Relaxed structures from a DFT study of these cases:
- bulk wurtzite AlN; stress-free
- bulk rutile RuO2; stress-free
- a shorted capacitor of wurtzite AlN (0001) between O-ended RuO2(101) electrodes; 8 cation planes thick, rutile RuO2 strained to fit the film, single domain

They can include metastable forms, forms that only their symmetry keeps from distorting, and reference structures, such as a clean host or a free molecule. Many lattices were held, and may come from another functional. Learned potentials proposed many of the starting structures, and made any amorphous part.

A periodic stack of film and electrode (48 Al, 48 N, 32 O and 16 Ru atoms), relaxed in r2SCAN+rVV10 with its third lattice vector free:
144
Lattice="0 5.3705 0 -9.302 0 0 -0.0452 -0.6925 30.0547" pbc="T T T"
Al -1.631 2.637 0.016
O -4.607 0.869 0.089
Al -6.168 5.311 0.104
Al -4.689 2.672 0.168
Al -3.057 5.314 0.166
N -0.015 0.04 1.745
N -7.753 2.72 1.758
N -1.58 2.662 1.904
N -6.234 -0.028 1.979
N -3.054 -0.039 2.017
N -4.669 2.713 2.022
Al -9.298 3.616 2.347
Al -7.79 0.933 2.381
Al -4.657 0.875 2.477
Al -1.506 0.886 2.493
Al -6.261 3.568 2.516
Al -3.093 3.555 2.564
N -7.776 0.915 4.327
N -0.006 3.598 4.306
N -4.657 0.889 4.389
N -1.54 0.9 4.389
N -6.23 3.574 4.406
N -3.102 3.571 4.436
Al -9.296 -0.001 4.932
Al -6.228 0.011 4.92
Al -7.785 2.688 4.934
Al -1.533 2.692 4.944
Al -3.102 0.007 4.951
Al -4.671 2.679 4.954
N -9.307 -0.002 6.845
N -6.22 0.009 6.837
N -7.774 2.687 6.846
N -1.548 2.691 6.849
N -3.108 0.009 6.857
N -4.665 2.69 6.859
Al -7.762 0.899 7.417
Al -4.667 0.898 7.412
Al -1.556 0.901 7.413
Al -6.218 3.589 7.404
Al -3.108 3.584 7.407
Al -0.01 3.585 7.427
N -7.762 0.899 9.326
N -4.667 0.898 9.32
N -1.563 0.903 9.321
N -6.214 3.589 9.315
N -3.11 3.584 9.317
N -0.015 3.585 9.332
Al -6.21 0.003 9.894
Al -3.115 0.004 9.88
Al -0.016 0.009 9.884
Al -7.76 2.693 9.882
Al -4.663 2.691 9.877
Al -1.568 2.689 9.896
N -6.208 0.003 11.812
N -3.121 0.006 11.788
N -0.021 0.008 11.786
N -7.76 2.693 11.785
N -4.661 2.692 11.785
N -1.574 2.688 11.814
Al -7.772 0.903 12.343
Al -9.312 3.588 12.343
Al -4.654 0.913 12.371
Al -1.575 0.887 12.365
Al -6.207 3.573 12.364
Al -3.129 3.598 12.372
N -7.779 0.9 14.237
N -9.305 3.585 14.238
N -4.652 0.929 14.289
N -1.582 0.876 14.28
N -6.201 3.561 14.278
N -3.131 3.615 14.29
Al -9.311 -0.005 14.821
Al -6.219 0.006 14.771
Al -7.773 2.679 14.82
Al -1.565 2.692 14.771
Al -3.139 0.021 14.911
Al -4.645 2.706 14.911
N -6.232 -0.011 16.614
N -1.549 2.676 16.615
N -9.303 -0.016 16.74
N -7.78 2.668 16.74
N -3.168 0.055 16.907
N -4.614 2.74 16.906
Al -7.721 0.882 17.287
Al -1.52 0.942 17.274
Al -6.262 3.628 17.278
Al -0.056 3.568 17.28
Al -4.825 0.917 17.4
Al -2.959 3.601 17.399
O -5.777 1.158 18.94
O -2.016 3.833 18.949
O -1.314 1.168 19.017
O -6.471 3.859 19.021
Ru -7.409 0.08 19.748
Ru -0.387 2.758 19.75
Ru -2.764 0.12 19.809
Ru -5.027 2.808 19.818
O -8.231 1.766 20.438
O -8.865 4.453 20.438
O -3.596 1.757 20.508
O -4.195 4.447 20.517
O -6.451 0.424 21.517
O -1.895 0.371 21.536
O -5.89 3.061 21.541
O -1.337 3.106 21.52
Ru -7.367 1.996 22.227
Ru -0.418 4.676 22.226
Ru -2.737 2.005 22.269
Ru -5.053 4.7 22.268
O -8.856 0.958 22.93
O -8.232 3.643 22.943
O -4.203 0.974 23.029
O -3.594 3.651 23.039
O -1.252 -0.527 24.041
O -6.523 2.174 24.039
O -5.891 -0.503 24.07
O -1.899 2.17 24.067
Ru -0.386 1.135 24.723
Ru -7.396 3.814 24.74
Ru -5.044 1.134 24.825
Ru -2.752 3.808 24.817
O -8.2 0.127 25.407
O -8.9 2.814 25.407
O -3.488 0.155 25.482
O -4.258 2.81 25.582
O -6.004 1.326 26.566
O -1.081 1.277 26.557
O -1.898 3.918 26.615
O -6.678 4.03 26.563
Ru -7.501 0.306 27.284
Ru -2.476 0.292 27.297
Ru -5.248 3.05 27.328
Ru -0.355 2.966 27.306
N -4.434 4.73 27.737
O -8.119 2.003 27.821
O -9.018 4.674 27.815
N -4.312 0.523 27.89
N -1.782 0.216 29.367
N -6.076 2.921 29.399
N -7.578 0.22 29.481
N -0.256 2.899 29.487
Al -9.341 -0.62 29.726
Al -7.792 2.063 29.737
O -3.224 2.865 29.731
